Relaxed structures: amorphous Si87Ti7Mg6 oxide

A learned potential made each cell by melting and quenching, and set its density. DFT then relaxed only the atoms.

A cell of the glass (Mg2O52Si23Ti2), relaxed in r2SCAN:
79
Lattice="10.6048 0 0 0 10.6048 0 0 0 10.6048" pbc="T T T"
O 4.096 7.188 0.039
O 1.829 1.971 0.092
O 10.298 5.36 0.127
O 3.329 10.449 0.153
Ti 10.452 8.745 0.413
O 8.321 1.285 0.64
Si 1.183 4.977 0.62
O 7.837 4.59 0.655
Si 2.768 7.534 0.875
O 1.906 6.238 1.307
O 6.297 6.843 1.278
O 8.819 7.942 1.472
Si 1.358 2.216 1.643
O 1.166 3.813 1.763
O 0.012 1.43 1.961
O 0.406 9.163 2.01
Mg 3.758 10.455 1.976
Si 9.023 1.585 2.073
Si 7.712 4.309 2.238
Si 7.601 7.167 2.175
O 3.151 8.344 2.282
O 8.748 3.099 2.583
O 5.496 10.216 2.584
O 6.243 3.751 2.69
O 2.438 1.649 2.799
O 8.027 5.75 2.9
O 8.581 0.471 3.231
Mg 9.504 8.918 3.185
O 7.174 8.211 3.356
Si 5.981 9.273 3.752
O 3.441 6.207 3.863
Si 3.324 7.824 3.881
O 4.533 2.178 4.116
Si 5.865 3.099 4.134
Si 2.934 2.269 4.297
O 2.509 3.799 4.423
O 4.703 8.481 4.392
O 7.065 2.157 4.602
O 10.079 7.89 4.624
Si 7.76 0.73 4.681
O 2.106 8.252 4.85
O 6.726 10.137 4.922
Si 2.711 5.293 5.008
O 5.737 4.284 5.198
O 1.241 5.863 5.269
Si 0.747 7.43 5.411
O 2.398 1.465 5.602
O 8.811 0.789 5.862
O 3.684 5.318 6.327
Si 5.228 4.871 6.607
O 0.491 7.541 7.022
O 6.255 6.024 7.063
Si 1.842 1.372 7.159
O 0.233 1.495 7.19
Si 9.496 0.603 7.305
O 8.35 7.559 7.346
O 9.861 9.687 7.5
O 5.26 3.734 7.76
Si 9.815 8.115 7.842
O 2.325 0.043 7.935
O 2.339 2.64 8.066
Si 7.339 6.596 8.129
O 8.5 1.047 8.508
O 8.24 5.416 8.835
O 6.448 7.313 9.298
Si 5.452 3.565 9.359
O 9.897 7.829 9.407
O 6.725 2.623 9.639
Si 2.593 2.97 9.62
O 9.328 3.182 9.701
Ti 2.02 10.116 9.699
Si 8.211 1.997 9.766
O 4.157 2.807 9.956
O 2.053 4.458 9.958
Si 8.955 4.713 10.094
O 5.465 5.021 10.066
O 0.276 10.329 10.189
O 1.78 8.314 10.444
Si 5.587 6.586 10.462

A cell of the glass (MgO53Si24Ti2), relaxed in r2SCAN:
80
Lattice="10.6733 0 0 0 10.6733 0 0 0 10.6733" pbc="T T T"
O 4.614 1.512 0.228
O 8.615 7.319 0.177
Si 1.161 4.029 0.657
Si 1.628 0.933 1.002
O 1.371 2.492 1.006
O 2.557 4.74 1.029
O 8.659 0.431 1.132
Si 3.775 5.817 1.162
Si 6.522 4.136 1.499
O 10.567 4.528 1.584
O 5.246 5.188 1.576
Si 8.765 7.752 1.725
O 9.904 8.895 1.738
O 2.974 0.617 1.81
Ti 4.829 1.317 2.04
O 0.546 0.397 2.119
O 6.001 2.737 2.123
Si 9.729 10.437 2.149
O 7.946 4.459 2.307
O 3.278 6.807 2.343
O 7.376 8.354 2.297
O 5.761 10.468 2.304
Si 9.465 4.972 2.724
O 9.323 6.578 2.671
Si 6.248 9.155 3.147
O 5.038 8.187 3.508
Si 3.446 7.849 3.613
O 2.493 9.094 3.564
Mg 2.352 0.252 3.655
O 9.254 10.581 3.671
O 4.037 1.658 3.861
O 10.021 4.607 4.266
O 6.851 9.661 4.555
O 3.221 7.205 5.121
Si 9.54 10.558 5.245
O 0.404 0.469 5.408
Si 4.31 1.82 5.448
O 0.929 2.894 5.488
Si 0.338 4.394 5.585
O 1.654 5.316 5.609
O 5.572 0.911 5.892
O 9.62 9.117 5.944
Si 6.8 10.534 5.898
O 8.264 0.623 5.956
O 2.857 1.184 5.981
O 4.609 3.294 6.11
Si 2.173 6.722 6.246
Si 1.292 1.544 6.262
O 0.762 7.473 6.535
O 10.41 4.478 7.114
O 6.587 9.54 7.143
Si 10.429 8.519 7.213
Si 5.128 3.637 7.635
O 2.869 6.745 7.724
O 0.945 1.499 7.835
O 6.736 3.684 7.864
O 0.699 9.585 8.011
O 4.655 5.064 8.214
O 9.257 8.045 8.244
O 4.562 2.374 8.478
O 5.179 7.769 8.516
Si 5.889 9.219 8.568
Si 10.382 4.493 8.75
Si 4.14 6.523 8.718
Si 0.494 0.285 8.839
O 7.695 5.921 8.871
O 4.826 10.418 8.9
O 9.587 0.407 9.147
Si 7.539 4.309 9.133
O 9.036 3.677 9.159
O 10.275 6.016 9.283
Si 8.919 6.889 9.328
Si 5.186 1.241 9.448
O 6.829 1.354 9.516
O 0.924 3.988 9.7
O 7.085 9.349 9.692
Ti 8.06 0.181 10.083
O 1.374 0.3 10.203
O 3.867 6.467 10.324
O 6.849 4.05 10.573

A cell of the glass (Mg2O52Si23Ti2), relaxed in r2SCAN:
79
Lattice="10.6048 0 0 0 10.6048 0 0 0 10.6048" pbc="T T T"
O 0.157 4.849 0.41
O 6.335 6.947 0.417
Si 10.138 3.344 0.61
Si 4.245 10.185 0.736
Si 6.887 8.402 0.824
O 1.517 7.021 0.873
O 5.48 4.577 1.055
Si 2.902 7.805 1.07
O 5.604 9.39 1.092
O 4.225 1.078 1.29
O 2.912 9.422 1.277
O 0.482 2.369 1.504
O 8.824 3.621 1.54
O 7.895 8.27 2.103
O 3.664 7.246 2.376
Si 5.349 4.194 2.62
Si 3.828 1.575 2.843
O 4.109 3.184 2.807
Si 8.21 4.18 2.919
O 8.072 5.804 2.887
Si 0.846 2.136 3.049
O 2.238 1.319 3.093
O 6.732 3.529 3.08
Si 8.25 7.328 3.406
O 5.13 5.51 3.556
O 1.078 3.601 3.679
Si 3.851 6.462 3.786
O 4.681 0.829 3.936
O 10.253 1.47 3.947
O 2.591 5.55 4.096
O 9.744 7.404 4.14
O 9.029 3.755 4.226
O 7.253 7.83 4.6
Si 1.616 4.526 4.848
Si 9.376 2.37 5.018
O 3.992 7.408 5.122
O 7.931 1.738 5.491
O 0.481 5.447 5.502
Si 10.138 6.721 5.59
Mg 4.839 0.992 5.762
O 2.361 3.615 5.966
O 8.699 6.24 6.218
O 10.215 2.674 6.341
Ti 7.34 7.567 6.406
O 0.243 7.777 6.634
Si 4.299 7.107 6.692
O 5.839 6.649 6.772
O 3.309 1.299 6.977
Si 7.466 2.148 7.02
Si 2.436 2.637 7.248
O 7.236 3.78 7.152
O 6.028 1.421 7.29
O 7.499 9.162 7.345
O 3.361 5.965 7.38
O 4.168 8.483 7.591
O 8.661 1.749 8.03
O 1.139 2.408 8.15
Si 10.07 2.69 8.122
O 9.725 4.358 8.137
Ti 8.147 5.081 8.081
Si 0.442 8.117 8.221
O 3.582 3.4 8.28
O 8.02 7.043 8.418
Mg 4.533 1.462 8.533
O 1.811 8.957 8.548
Si 3.598 5.002 8.693
Si 8.236 8.629 8.719
O 9.808 9.025 8.713
Si 3.369 8.849 8.952
O 0.458 6.751 9.09
O 5.023 5.395 9.281
O 4.034 10.271 9.626
O 9.968 2.603 9.832
O 7.465 4.829 9.8
O 2.423 5.18 9.766
O 7.623 9.071 10.143
O 3.606 7.765 10.154
Si 1.099 5.925 10.326
Si 6.136 5.441 10.464

A cell of the glass (MgO53Si24Ti2), relaxed in r2SCAN:
80
Lattice="10.6733 0 0 0 10.6733 0 0 0 10.6733" pbc="T T T"
O 6.367 5.85 0.302
O 3.903 6.952 0.414
Si 9.242 8.861 0.53
O 5.709 10.119 1.041
O 9.527 3.515 1.05
O 10.104 10.032 1.189
Ti 5.1 6.144 1.617
O 3.041 2.772 1.66
O 8.322 8.264 1.725
O 1.071 1.146 1.819
O 5.653 1.906 1.802
O 3.584 0.253 2.131
Si 5.186 0.394 2.238
O 5.137 4.436 2.26
Si 10.462 0.358 2.382
Si 2.519 1.444 2.437
Si 9.083 3.067 2.551
O 9.326 1.47 2.734
O 6.242 7.032 2.698
Si 5.94 3.163 2.81
O 7.53 3.421 2.808
Si 7.782 7.43 2.99
O 0.895 5.953 3.342
O 8.871 6.261 3.26
O 3.577 6.452 3.3
O 9.926 3.922 3.651
O 0.126 10.123 3.673
O 5.706 0.167 3.76
O 2.418 1.408 4.043
Si 10.118 5.5 3.956
Si 2.335 5.781 4.05
O 5.423 2.715 4.286
O 7.567 8.181 4.428
O 3.236 9.456 4.672
O 2.444 4.323 4.84
Mg 3.963 7.765 4.791
Si 5.493 1.251 5.007
Si 2.786 0.225 5.135
Si 0.001 10.053 5.286
O 10.207 5.869 5.545
O 9.255 0.102 5.603
O 2.448 6.55 5.61
O 10.509 8.5 5.734
O 4.138 0.915 5.844
O 1.334 0.063 5.94
O 6.837 1.246 5.909
Si 7.184 7.981 5.989
O 5.717 7.173 6.238
Si 2.635 5.018 6.322
Si 7.906 0.18 6.48
Si 9.983 7.178 6.497
O 7.052 9.463 6.586
O 8.368 7.205 6.746
O 4.192 5.012 6.793
O 1.597 4.539 7.46
Si 5.102 6.171 7.477
O 8.46 0.558 7.935
O 0.018 7.116 7.938
O 6.286 5.519 8.328
O 4.09 7.018 8.387
Si 1.135 4.194 9.018
O 10.403 3.374 9.192
O 6.341 0.331 9.351
Si 7.954 0.349 9.443
Si 0.59 7.138 9.459
O 2.359 3.355 9.645
O 1.967 7.989 9.563
O 7.892 4.051 9.707
Si 3.571 7.776 9.741
O 4.334 9.198 9.667
Si 6.445 4.765 9.78
O 0.935 5.595 9.809
O 5.214 3.728 10.021
O 8.373 9.579 10.044
O 4.038 1.059 10.214
Si 9.129 3.132 10.194
Si 5.09 10.49 10.226
O 8.616 1.586 10.252
O 10.167 7.731 10.496
Ti 3.761 2.781 10.628

A cell of the glass (Mg2O52Si23Ti2), relaxed in r2SCAN:
79
Lattice="10.6048 0 0 0 10.6048 0 0 0 10.6048" pbc="T T T"
Si 5.638 9.015 0.017
Si 1.595 2.318 0.107
Si 7.748 2.416 0.252
O 0.709 3.664 0.287
O 3.134 2.658 0.579
Si 0.874 5.282 0.642
O 5.482 10.54 0.727
O 2.025 9.35 0.808
O 4.837 5.055 0.895
O 8.512 3.597 1.002
O 9.969 5.796 0.981
O 6.412 8.032 1.017
O 0.98 1.093 1.051
O 7.522 1.314 1.432
Ti 6.156 6.302 1.563
O 1.95 5.411 1.785
Mg 3.362 4.189 1.862
Si 8.987 4.891 1.864
Si 1.582 10.409 1.925
Si 6.252 0.547 2.038
O 7.659 5.679 2.316
O 2.825 0.483 2.723
O 5.202 1.517 2.821
O 6.626 9.911 2.929
O 0.82 9.535 3.104
O 9.848 4.54 3.198
O 5.27 6.449 3.204
O 9.047 8.717 3.189
Si 3.816 1.283 3.681
Si 7.696 9.232 3.893
O 3.274 2.839 3.956
Si 10.448 8.555 4.001
O 0.172 6.944 4.185
Si 10.561 5.315 4.433
Si 5.585 7.239 4.579
O 7.043 7.935 4.559
O 4.483 8.436 4.677
O 1.357 4.521 4.758
O 8.051 10.423 4.947
O 4.03 0.432 5.034
Si 2.643 3.678 5.269
O 10.207 9.189 5.533
O 9.549 4.988 5.683
O 3.726 4.722 5.807
Si 4.092 9.569 5.755
O 5.632 6.338 5.926
Si 8.969 10.01 6.231
O 2.393 2.566 6.44
O 2.651 9.11 6.366
Si 4.485 5.689 6.871
O 5.244 9.621 6.898
O 9.303 0.716 7.144
O 10.588 2.958 7.102
Si 9.474 4.131 7.054
O 7.929 9.159 7.167
O 8.14 3.21 7.333
O 1.036 6.969 7.317
O 3.602 6.924 7.434
Si 2.342 7.942 7.469
Si 1.464 2.959 7.73
O 6.821 0.886 7.845
Si 6.582 9.863 7.763
Si 8.246 1.684 7.956
O 1.809 4.524 8.012
O 5.027 4.877 8.159
O 9.863 5.19 8.232
Si 0.787 5.753 8.379
O 2.08 8.671 8.866
O 1.569 2.069 9.071
O 6.424 9.28 9.251
O 3.45 0.199 9.616
O 8.562 1.852 9.561
Ti 5.664 4.638 9.886
O 1.182 6.133 9.884
Si 2.91 9.383 10.041
O 6.214 2.804 10.311
O 6.901 5.707 10.274
Mg 4.527 1.516 10.371
O 4.185 8.395 10.371

A cell of the glass (Mg2O54Si24Ti2), relaxed in r2SCAN:
82
Lattice="10.7409 0 0 0 10.7409 0 0 0 10.7409" pbc="T T T"
O 2.666 0.984 0.149
O 3.71 9.245 0.209
Ti 4.858 10.545 0.418
O 5.635 7.318 0.637
Si 2.565 8.142 0.601
Si 9.893 1.635 0.696
O 0.563 2.461 0.936
O 8.5 2.455 0.858
Si 2.01 1.868 1.366
O 5.815 2.726 1.396
O 1.474 9.02 1.415
O 3.254 7.108 1.626
O 3.12 2.97 1.729
O 4.744 5.031 1.686
Si 4.794 6.618 1.821
O 9.913 0.542 1.877
Si 7.362 2.772 1.98
O 5.662 10.488 2.079
Si 4.592 3.513 2.187
O 1.847 0.759 2.524
Si 1.611 9.913 2.775
O 7.787 3.946 2.938
O 7.359 1.485 3.059
O 8.209 9.802 3.077
O 5.493 7.096 3.178
Si 6.827 10.69 3.209
Si 9.62 10.567 3.277
O 2.924 9.501 3.628
O 0.212 9.701 3.591
O 4.71 3.341 3.775
Mg 8.248 2.898 4.482
O 9.508 0.895 4.559
O 6.352 10.429 4.713
Si 5.644 7.099 4.793
O 1.862 7.605 4.88
Si 3.024 8.7 5.033
O 0.704 5.418 5.229
O 10.28 3.057 5.337
O 4.38 7.947 5.327
O 6.922 7.932 5.301
Ti 5.367 3.823 5.444
O 5.666 5.611 5.357
Si 10.369 1.474 5.826
O 6.848 3.016 5.758
Si 0.816 6.912 5.85
O 10.14 7.67 5.791
O 1.135 0.927 5.9
Si 6.901 9.445 5.926
Si 0.247 4.249 6.213
O 2.74 9.661 6.292
O 8.513 9.677 6.271
O 4.111 3.588 6.801
Si 9.689 8.772 6.884
Si 1.582 10.516 6.978
O 1.481 3.675 7.064
O 9.864 4.874 7.18
O 6.039 9.746 7.19
O 9.736 1.429 7.284
O 0.247 9.666 7.281
O 1.331 6.949 7.402
Si 2.928 3.881 7.817
O 9.278 7.98 8.227
O 2.198 0.389 8.334
Mg 6.282 0.232 8.542
O 2.974 5.338 8.544
O 7.588 1.512 8.788
Si 9.123 1.753 8.776
Si 9.853 4.775 8.804
Si 1.718 6.317 8.848
O 6.696 7.429 8.928
O 2.941 2.815 9.035
O 9.665 3.247 9.175
Si 8.302 7.204 9.218
Si 3.093 1.262 9.338
O 8.624 5.645 9.342
O 0.481 5.419 9.39
O 4.646 0.799 9.486
O 9.908 0.926 9.977
O 2.043 7.44 9.98
O 6.25 9.719 10.291
Si 6.596 8.125 10.412
O 8.203 7.93 10.701
